Relaxed structures from a DFT study of the N vacancy at the threading screw (c-type) dislocation in GaN (P63mc)

They can include metastable forms and reference structures, such as a clean host or a free molecule. Learned potentials proposed many of the starting structures, and made any amorphous part.

The defect in the dipole's cell (Ga336N335, charge -3), relaxed in r2SCAN:
671
Lattice="17.5781 -19.2567 2.5678 20.6375 19.2567 -2.5087 0 0 10.3674" pbc="T T T"
N 15.417 13.242 -1.4
N 16.98 10.514 -1.343
N 23.313 10.562 -1.302
N 24.896 13.327 -1.284
N 20.14 10.551 -1.243
N 18.551 13.312 -1.183
N 21.723 13.323 -1.153
N 23.298 16.091 -0.977
Ga 13.751 8.695 -0.927
Ga 26.525 8.716 -0.889
N 20.129 16.084 -0.929
Ga 15.358 11.429 -0.804
Ga 15.347 5.95 -0.665
Ga 24.931 5.972 -0.693
Ga 16.947 8.696 -0.687
Ga 23.333 8.721 -0.671
Ga 24.925 11.47 -0.728
Ga 20.138 8.716 -0.602
Ga 18.534 11.463 -0.618
Ga 21.73 11.469 -0.594
Ga 16.927 14.217 -0.571
Ga 18.547 5.961 -0.517
Ga 21.741 5.971 -0.524
Ga 23.318 14.219 -0.5
Ga 23.338 3.227 -0.372
Ga 20.121 14.216 -0.45
Ga 16.956 3.214 -0.335
Ga 20.15 3.221 -0.294
N 4.252 3.238 -0.24
Ga 18.519 16.966 -0.216
Ga 21.703 16.965 -0.207
Ga 12.196 0.463 0.02
Ga 15.383 0.469 -0.013
Ga 18.566 0.47 -0.01
Ga 21.738 0.476 -0.016
N 7.495 3.227 0.062
N 32.814 3.212 0.055
N 9.262 0.388 0.236
Ga 2.632 2.287 0.247
Ga 23.381 -2.272 0.339
Ga 5.827 2.285 0.362
Ga 34.455 2.269 0.435
Ga 13.823 -2.282 0.481
Ga 26.574 -2.272 0.543
N 9.052 5.945 0.498
N 31.225 5.957 0.491
N 29.555 3.163 0.645
Ga 24.981 -5.027 0.734
Ga 31.244 2.185 0.74
N 10.619 8.698 0.681
N 29.656 8.729 0.741
N 8.948 -3.147 0.783
N 10.737 3.213 0.807
N 7.43 -5.926 0.926
Ga 12.242 -5.024 0.912
Ga 10.633 -2.245 0.942
Ga 9.049 2.386 0.875
Ga 7.394 5.032 0.873
Ga 32.865 5.001 0.878
N 28.063 5.957 0.923
N 12.221 5.943 0.965
N 13.791 8.7 1.029
Ga 10.648 -7.775 1.148
Ga 28.125 -5.066 1.136
N 31.552 -3.335 1.109
Ga 8.987 7.78 1.14
N 26.486 8.73 1.066
N 15.38 11.462 1.15
N 24.898 11.496 1.227
N 5.816 -3.167 1.326
Ga 29.843 -2.42 1.268
N 26.443 3.202 1.293
Ga 29.704 4.967 1.319
N 15.37 5.923 1.292
N 24.891 5.968 1.261
N 16.96 8.696 1.267
N 23.309 8.727 1.283
N 18.546 11.475 1.336
Ga 29.74 -7.801 1.419
Ga 9.061 -4.988 1.369
N 13.797 3.138 1.434
Ga 10.584 5.026 1.387
N 18.548 5.939 1.438
N 21.723 5.955 1.43
N 20.134 8.713 1.352
N 21.721 11.484 1.36
N 16.959 14.247 1.384
Ga 7.476 -7.778 1.503
N 34.552 -3.169 1.541
Ga 12.164 7.792 1.526
Ga 28.116 7.781 1.545
N 20.13 14.239 1.504
N 23.306 14.251 1.456
N 16.966 3.169 1.622
N 23.306 3.193 1.584
Ga 13.748 10.553 1.632
Ga 31.36 -5.103 1.681
N 7.167 -0.373 1.673
N 27.89 0.371 1.654
N 20.141 3.184 1.662
Ga 26.521 10.556 1.718
N 18.533 16.998 1.739
N 21.709 17 1.749
Ga 5.874 -5.036 1.792
N 4.173 -0.393 1.819
Ga 28.048 2.246 1.827
Ga 26.522 5.047 1.796
Ga 15.344 7.791 1.831
Ga 24.928 7.807 1.841
Ga 15.328 13.309 1.829
Ga 7.396 -2.256 1.898
N 1.044 -0.41 1.874
N 32.963 -0.345 1.925
N 15.404 0.397 1.943
N 18.568 0.421 1.946
N 21.726 0.427 1.94
N 24.856 0.415 1.893
Ga 13.752 5.032 1.862
Ga 16.936 10.546 1.888
Ga 23.328 10.559 1.928
Ga 24.923 13.314 1.944
N 36.111 -0.405 1.954
N 12.248 0.292 1.976
Ga 18.541 7.798 1.991
Ga 21.736 7.807 1.994
Ga 20.129 10.555 1.987
Ga 18.516 13.307 2.044
Ga 12.229 2.222 2.052
Ga 16.95 5.046 2.089
Ga 20.146 5.053 2.149
Ga 23.339 5.058 2.064
Ga 21.721 13.305 2.076
Ga 4.247 -2.283 2.201
N 20.189 -2.328 2.241
Ga 32.917 -2.259 2.156
Ga 24.926 2.306 2.229
N 2.629 2.351 2.204
N 15.409 -16.019 2.337
N 18.618 -16.02 2.269
N 17.006 -2.335 2.27
N 23.374 -2.333 2.299
Ga 8.807 0.345 2.313
Ga 15.38 2.291 2.311
N 5.809 2.377 2.312
Ga 20.105 16.047 2.297
Ga 23.313 16.055 2.25
N 13.832 -2.359 2.433
Ga 18.563 2.302 2.383
Ga 21.748 2.307 2.37
N 34.474 2.362 2.393
N 17.008 -13.284 2.519
N 20.215 -13.285 2.519
N 18.606 -5.072 2.475
N 21.798 -5.073 2.51
N 26.573 -2.349 2.506
N 18.61 -10.547 2.611
N 17.01 -7.81 2.632
N 20.208 -7.811 2.609
N 15.414 -5.078 2.584
Ga 2.607 0.461 2.607
Ga 5.72 0.472 2.595
N 13.796 -13.284 2.678
N 23.425 -13.295 2.692
N 21.814 -10.552 2.68
N 15.406 -10.547 2.696
N 23.406 -7.814 2.735
N 24.99 -5.074 2.691
Ga 16.999 -0.451 2.691
Ga 20.166 -0.446 2.682
Ga 23.325 -0.439 2.691
Ga 26.46 -0.419 2.69
Ga 34.504 0.448 2.746
Ga 37.669 0.457 2.696
N 31.282 2.528 2.682
Ga 17.014 -16.972 2.827
N 13.811 -7.813 2.802
Ga 13.843 -0.457 2.751
Ga 29.387 -0.41 2.825
N 8.966 2.271 2.831
N 7.424 5.057 2.827
N 32.877 5.132 2.825
N 25.013 -10.562 2.906
N 12.198 -10.537 2.922
N 12.229 -5.089 2.865
N 10.678 -2.421 2.902
N 26.593 -7.817 3.009
Ga 18.611 -3.201 2.966
Ga 21.792 -3.195 2.987
Ga 31.411 0.602 2.983
Ga 4.204 3.211 2.987
Ga 15.416 -14.227 3.15
Ga 18.606 -14.222 3.074
N 10.608 -7.77 3.106
N 28.17 -5.077 3.093
Ga 15.441 -3.209 3.064
Ga 24.978 -3.18 3.13
Ga 10.717 -0.535 3.11
N 9.033 7.763 3.098
Ga 21.792 -14.222 3.154
Ga 17.016 -11.471 3.248
Ga 20.201 -11.467 3.243
Ga 17.026 -5.96 3.201
Ga 20.206 -5.953 3.169
N 29.785 -2.405 3.187
Ga 15.43 -8.719 3.348
Ga 18.613 -8.712 3.256
Ga 21.796 -8.709 3.313
Ga 23.387 -5.948 3.282
N 9.008 -4.992 3.33
Ga 7.378 3.179 3.276
Ga 32.903 3.246 3.291
N 10.629 4.97 3.349
N 29.653 5.064 3.274
Ga 13.826 -11.474 3.403
Ga 23.383 -11.47 3.399
N 29.782 -7.796 3.376
Ga 13.851 -5.975 3.387
Ga 12.3 -3.241 3.367
Ga 24.973 -8.715 3.52
N 7.432 -7.755 3.461
N 12.206 7.751 3.484
N 28.07 7.8 3.501
Ga 12.236 -8.712 3.579
Ga 26.547 -5.954 3.567
N 31.378 -5.024 3.628
Ga 28.149 -3.188 3.576
N 13.79 10.528 3.587
Ga 10.645 -11.488 3.693
Ga 10.652 -5.939 3.733
N 28.021 2.317 3.75
Ga 8.981 5.928 3.722
Ga 31.3 5.951 3.712
N 26.487 10.566 3.674
Ga 28.151 -8.706 3.845
N 5.843 -4.982 3.751
N 13.797 4.986 3.82
N 26.464 5.052 3.75
N 15.377 7.764 3.787
N 24.894 7.807 3.796
N 16.962 10.54 3.841
N 15.375 13.31 3.779
Ga 9.061 -8.706 3.908
N 7.427 -2.174 3.857
Ga 29.702 3.201 3.859
N 18.552 7.782 3.944
N 21.723 7.796 3.948
Ga 10.575 8.706 3.908
N 20.134 10.556 3.941
N 23.31 10.565 3.882
N 24.894 13.328 3.9
Ga 29.727 -5.938 3.992
Ga 9.076 -3.169 3.988
N 12.242 2.179 3.997
Ga 10.566 3.141 4
N 16.967 5.014 4.043
N 23.307 5.038 4.018
Ga 29.703 8.714 3.967
N 18.538 13.32 4
N 21.717 13.326 4.031
N 32.941 -2.204 4.115
N 20.139 5.029 4.103
Ga 28.122 5.953 4.147
Ga 7.474 -5.937 4.153
N 4.253 -2.236 4.157
N 24.889 2.274 4.184
Ga 12.157 5.937 4.192
N 23.29 16.092 4.207
Ga 31.246 -3.132 4.294
N 15.383 2.249 4.265
N 18.558 2.267 4.338
N 21.73 2.275 4.324
Ga 13.751 8.709 4.255
Ga 26.526 8.718 4.293
N 20.109 16.088 4.254
Ga 15.338 11.473 4.37
N 5.852 0.532 4.527
Ga 26.548 3.227 4.519
Ga 15.347 5.955 4.518
Ga 24.934 5.976 4.491
Ga 16.94 8.712 4.493
Ga 23.332 8.724 4.513
Ga 24.924 11.471 4.455
Ga 5.891 -3.181 4.55
N 16.973 -0.488 4.646
N 20.153 -0.482 4.637
N 23.315 -0.482 4.645
N 2.655 0.5 4.559
N 37.697 0.497 4.649
Ga 20.136 8.72 4.582
Ga 18.528 11.47 4.564
Ga 21.726 11.471 4.589
Ga 16.916 14.228 4.612
Ga 34.459 -3.189 4.75
N 13.774 -0.506 4.707
N 26.429 -0.502 4.656
Ga 28.231 0.328 4.748
N 34.548 0.503 4.7
Ga 13.745 3.203 4.656
Ga 18.546 5.966 4.666
Ga 21.742 5.973 4.659
Ga 20.114 14.218 4.733
Ga 23.314 14.22 4.684
N 17.024 -16.91 4.784
Ga 16.958 3.216 4.848
Ga 23.351 3.228 4.809
N 18.595 -3.225 4.921
N 21.797 -3.226 4.943
Ga 7.505 -0.408 4.911
N 31.504 0.727 4.865
N 4.254 3.239 4.944
Ga 20.155 3.223 4.89
N 18.614 -14.171 5.029
N 15.39 -3.228 5.02
Ga 18.493 16.965 4.966
Ga 21.691 16.964 4.976
N 15.421 -14.165 5.105
N 21.806 -14.168 5.108
N 20.208 -5.965 5.123
N 25.007 -3.235 5.092
Ga 1.061 -0.462 5.105
Ga 4.258 -0.453 5.053
N 10.464 -0.405 5.091
Ga 24.925 0.496 5.13
N 17.013 -11.433 5.202
N 20.212 -11.438 5.196
N 18.611 -8.7 5.209
N 17.005 -5.961 5.155
N 23.413 -5.972 5.239
Ga 36.098 -0.468 5.186
Ga 32.884 -0.412 5.196
Ga 12.197 0.465 5.204
Ga 15.385 0.47 5.171
Ga 18.572 0.472 5.176
Ga 21.751 0.479 5.172
N 7.495 3.227 5.246
N 32.885 3.33 5.243
N 15.409 -8.691 5.301
N 21.813 -8.708 5.267
N 13.796 -5.956 5.344
N 12.166 -3.203 5.331
N 23.411 -11.453 5.353
N 13.818 -11.415 5.355
N 9.262 0.387 5.421
Ga 2.634 2.287 5.431
Ga 18.606 -16.048 5.499
N 12.202 -8.689 5.535
N 25.014 -8.723 5.476
N 26.617 -5.963 5.524
Ga 17.009 -2.281 5.499
Ga 20.2 -2.277 5.469
Ga 23.396 -2.265 5.524
Ga 5.828 2.284 5.546
Ga 15.427 -16.05 5.567
N 10.615 -11.442 5.648
N 28.286 -3.157 5.558
Ga 34.459 2.281 5.605
Ga 17.018 -13.296 5.75
Ga 20.197 -13.294 5.748
N 10.59 -5.93 5.692
Ga 18.614 -5.03 5.705
Ga 21.803 -5.026 5.739
Ga 13.825 -2.281 5.665
Ga 26.587 -2.24 5.708
N 9.052 5.944 5.681
N 31.243 5.993 5.675
Ga 18.611 -10.54 5.841
N 28.2 -8.733 5.802
Ga 20.208 -7.784 5.839
Ga 15.427 -5.034 5.814
N 29.623 3.238 5.823
Ga 13.847 -13.277 5.906
Ga 23.378 -13.302 5.919
Ga 15.431 -10.535 5.925
Ga 21.795 -10.541 5.91
N 9.02 -8.693 5.864
Ga 17.023 -7.784 5.862
N 29.792 -5.961 5.945
Ga 24.985 -5.013 5.928
Ga 31.328 2.297 5.906
N 10.62 8.696 5.864
N 29.655 8.74 5.924
Ga 13.834 -7.787 6.031
Ga 23.393 -7.783 5.966
N 8.948 -3.145 5.967
N 10.737 3.211 5.99
Ga 24.981 -10.551 6.133
Ga 12.241 -10.54 6.149
N 7.429 -5.924 6.11
Ga 12.242 -5.022 6.096
Ga 10.633 -2.244 6.125
Ga 9.049 2.384 6.058
Ga 7.394 5.031 6.057
Ga 32.897 5.065 6.071
N 12.221 5.941 6.149
N 28.069 5.971 6.105
Ga 26.573 -7.774 6.235
N 13.794 8.692 6.211
N 26.486 8.733 6.249
Ga 10.649 -7.772 6.331
Ga 28.163 -4.961 6.298
N 31.355 -3.139 6.267
Ga 8.987 7.779 6.323
N 15.393 11.438 6.324
N 24.906 5.954 6.447
N 16.965 8.686 6.448
N 24.899 11.496 6.411
N 5.813 -3.166 6.51
N 26.503 3.169 6.475
Ga 29.72 5.014 6.504
N 15.372 5.919 6.475
N 20.139 8.708 6.536
N 23.314 8.721 6.467
N 18.553 11.467 6.519
N 21.725 11.48 6.543
Ga 29.738 -7.772 6.604
Ga 9.061 -4.987 6.553
N 13.8 3.137 6.617
Ga 10.584 5.025 6.57
N 18.553 5.933 6.621
N 21.732 5.947 6.614
N 16.976 14.233 6.569
N 23.309 14.251 6.639
Ga 7.476 -7.776 6.686
N 34.505 -3.159 6.711
Ga 29.76 -2.119 6.707
N 28.303 0.331 6.733
Ga 12.164 7.789 6.709
Ga 28.115 7.791 6.728
N 20.138 14.238 6.687
Ga 31.311 -4.991 6.807
N 16.972 3.166 6.806
N 20.155 3.178 6.846
N 23.339 3.179 6.768
Ga 13.756 10.541 6.813
N 7.164 -0.373 6.857
Ga 28.164 2.261 6.924
Ga 26.521 10.558 6.902
N 18.555 16.999 6.919
N 21.718 17.001 6.931
Ga 5.872 -5.035 6.976
N 4.166 -0.393 7.004
N 29.611 -0.248 7.012
Ga 13.753 5.03 7.045
Ga 26.543 5.032 6.974
Ga 15.348 7.785 7.015
Ga 24.934 7.799 7.024
Ga 15.362 13.264 7.013
Ga 7.393 -2.255 7.082
N 1.026 -0.41 7.06
N 36.066 -0.406 7.144
N 15.411 0.396 7.126
N 18.585 0.419 7.131
N 21.772 0.422 7.127
N 24.979 0.403 7.087
Ga 16.947 10.531 7.07
Ga 23.332 10.555 7.111
Ga 24.925 13.313 7.127
N 32.848 -0.366 7.164
N 12.25 0.291 7.159
Ga 12.231 2.221 7.236
Ga 23.349 5.048 7.246
Ga 18.546 7.791 7.174
Ga 21.741 7.801 7.177
Ga 20.135 10.549 7.171
Ga 18.531 13.297 7.229
Ga 32.878 -2.267 7.346
Ga 16.954 5.043 7.273
Ga 20.153 5.048 7.333
Ga 21.727 13.302 7.26
Ga 4.242 -2.283 7.384
N 20.206 -2.327 7.424
N 2.622 2.349 7.387
Ga 24.969 2.296 7.422
Ga 23.318 16.055 7.434
N 15.424 -16.01 7.523
N 18.623 -16.019 7.454
N 17.014 -2.334 7.454
N 23.413 -2.333 7.482
Ga 8.806 0.344 7.497
Ga 15.384 2.29 7.495
N 5.806 2.376 7.495
Ga 20.12 16.046 7.482
N 13.835 -2.358 7.617
Ga 18.572 2.3 7.567
Ga 21.768 2.304 7.553
N 34.441 2.348 7.568
N 17.016 -13.278 7.704
N 20.218 -13.283 7.703
N 18.613 -5.068 7.659
N 21.81 -5.068 7.694
N 26.66 -2.378 7.681
N 18.614 -10.543 7.795
N 17.016 -7.803 7.815
N 20.213 -7.806 7.792
N 15.418 -5.075 7.767
Ga 26.639 -0.448 7.838
Ga 2.596 0.459 7.79
Ga 5.715 0.471 7.779
N 23.426 -13.294 7.876
N 13.825 -13.243 7.862
N 15.418 -10.531 7.879
N 21.816 -10.549 7.864
N 23.411 -7.809 7.92
N 25.009 -5.064 7.882
Ga 13.847 -0.457 7.934
Ga 17.009 -0.45 7.874
Ga 20.192 -0.445 7.864
Ga 23.394 -0.438 7.87
Ga 34.444 0.444 7.919
Ga 31.178 0.49 7.937
Ga 37.643 0.453 7.878
N 31.21 2.413 7.888
Ga 17.019 -16.971 8.013
N 13.815 -7.807 7.985
N 12.231 -5.087 8.048
N 8.964 2.269 8.014
N 7.421 5.054 8.01
N 32.85 5.082 8.026
N 25.015 -10.56 8.088
N 12.206 -10.522 8.106
Ga 18.621 -3.197 8.149
N 10.679 -2.42 8.085
N 26.601 -7.815 8.188
Ga 15.446 -3.206 8.247
Ga 21.815 -3.188 8.169
Ga 4.199 3.208 8.17
Ga 15.422 -14.219 8.333
Ga 18.61 -14.22 8.259
Ga 21.794 -14.222 8.338
N 10.609 -7.765 8.289
N 28.213 -5.086 8.251
Ga 25.027 -3.165 8.321
Ga 10.718 -0.534 8.292
N 9.029 7.756 8.281
Ga 17.02 -11.466 8.432
Ga 20.204 -11.465 8.427
Ga 18.617 -8.708 8.44
Ga 17.031 -5.954 8.385
Ga 20.214 -5.948 8.352
Ga 15.436 -8.709 8.533
Ga 21.8 -8.706 8.497
Ga 23.399 -5.941 8.467
N 9.009 -4.99 8.514
Ga 7.375 3.177 8.458
Ga 32.846 3.179 8.465
N 10.627 4.967 8.532
N 29.633 5.03 8.468
Ga 23.385 -11.469 8.581
Ga 13.839 -11.449 8.589
N 7.431 -7.752 8.644
N 29.788 -7.809 8.561
Ga 13.854 -5.97 8.571
Ga 12.303 -3.239 8.55
N 29.952 -2.424 8.646
Ga 24.978 -8.712 8.701
Ga 26.574 -5.949 8.74
N 12.205 7.743 8.667
N 28.068 7.794 8.686
Ga 12.239 -8.701 8.763
N 31.426 -5.095 8.764
Ga 28.234 -3.234 8.813
N 13.797 10.509 8.77
Ga 10.65 -11.464 8.877
Ga 10.654 -5.935 8.916
N 5.844 -4.981 8.934
N 27.955 2.235 8.894
N 26.46 5.038 8.93
Ga 8.979 5.923 8.906
Ga 31.282 5.931 8.902
N 26.488 10.563 8.858
Ga 28.152 -8.71 9.029
N 7.429 -2.173 9.041
N 13.796 4.983 9.003
N 15.38 7.757 8.971
N 24.895 7.802 8.979
Ga 9.061 -8.699 9.092
Ga 29.641 3.163 9.056
N 18.558 7.773 9.127
N 21.725 7.794 9.131
Ga 10.573 8.694 9.092
Ga 29.755 -5.957 9.172
Ga 9.078 -3.168 9.171
N 12.24 2.177 9.181
Ga 10.564 3.138 9.183
N 16.967 5.01 9.227
N 23.304 5.034 9.2
Ga 29.701 8.709 9.152
Ga 7.475 -5.935 9.337
N 4.256 -2.235 9.34
N 33.009 -2.239 9.3
N 20.14 5.025 9.286
Ga 28.113 5.948 9.335
N 15.38 2.247 9.449
N 24.868 2.262 9.373
Ga 12.155 5.931 9.376
Ga 31.417 -3.303 9.539
N 18.554 2.265 9.521
N 21.721 2.271 9.506
Ga 5.893 -3.18 9.734
N 2.653 0.501 9.742
N 5.852 0.533 9.711
Ga 26.523 3.222 9.706
N 26.366 -0.554 9.781
N 16.969 -0.49 9.828
N 20.143 -0.486 9.817
N 23.29 -0.495 9.818
N 37.69 0.497 9.83
Ga 13.744 3.201 9.84
Ga 29.877 -0.82 9.92
N 13.772 -0.507 9.89
N 31.354 0.485 9.912
N 34.532 0.508 9.864
N 17.009 -16.915 9.97
Ga 34.51 -3.211 9.953
Ga 28 0.441 10.034
N 18.589 -3.228 10.103
N 21.787 -3.231 10.124
Ga 7.505 -0.407 10.094
N 18.607 -14.175 10.213
N 15.387 -3.23 10.204
Ga 4.258 -0.452 10.236
N 15.408 -14.177 10.289
N 21.801 -14.172 10.291
N 17.001 -5.965 10.339
N 20.203 -5.968 10.306
N 24.987 -3.242 10.277
Ga 1.058 -0.461 10.287
Ga 32.917 -0.453 10.336
N 10.463 -0.406 10.274
Ga 24.892 0.476 10.303
N 17.007 -11.44 10.386
N 20.207 -11.441 10.38
N 18.607 -8.704 10.393
N 23.404 -5.979 10.422
Ga 36.092 -0.466 10.366
N 23.405 -11.46 10.535
N 13.807 -11.435 10.544
N 15.405 -8.7 10.487
N 21.808 -8.712 10.45
N 13.794 -5.96 10.528
N 12.165 -3.205 10.514
Ga 15.401 -16.064 10.746
Ga 18.596 -16.053 10.682
N 12.199 -8.697 10.72
N 25.001 -8.743 10.657
N 26.59 -6.018 10.697
N 28.162 -3.331 10.737
Ga 17.006 -2.282 10.683
Ga 20.193 -2.279 10.651
N 10.608 -11.458 10.835
Ga 17.008 -13.304 10.932
Ga 20.192 -13.298 10.932
N 10.59 -5.933 10.876
Ga 18.611 -5.033 10.888
Ga 21.798 -5.03 10.922
Ga 18.606 -10.545 11.025
N 9.019 -8.698 11.048
N 28.195 -8.748 10.987
Ga 17.019 -7.789 11.046
Ga 20.204 -7.787 11.022
Ga 15.425 -5.037 10.998
Ga 13.827 -13.304 11.092
Ga 23.374 -13.307 11.102
Ga 15.423 -10.546 11.11
Ga 21.791 -10.545 11.093
Ga 23.389 -7.79 11.147
N 29.8 -5.991 11.135
Ga 13.831 -7.792 11.216
Ga 24.974 -10.564 11.317
Ga 12.235 -10.55 11.334
Ga 26.556 -7.807 11.419
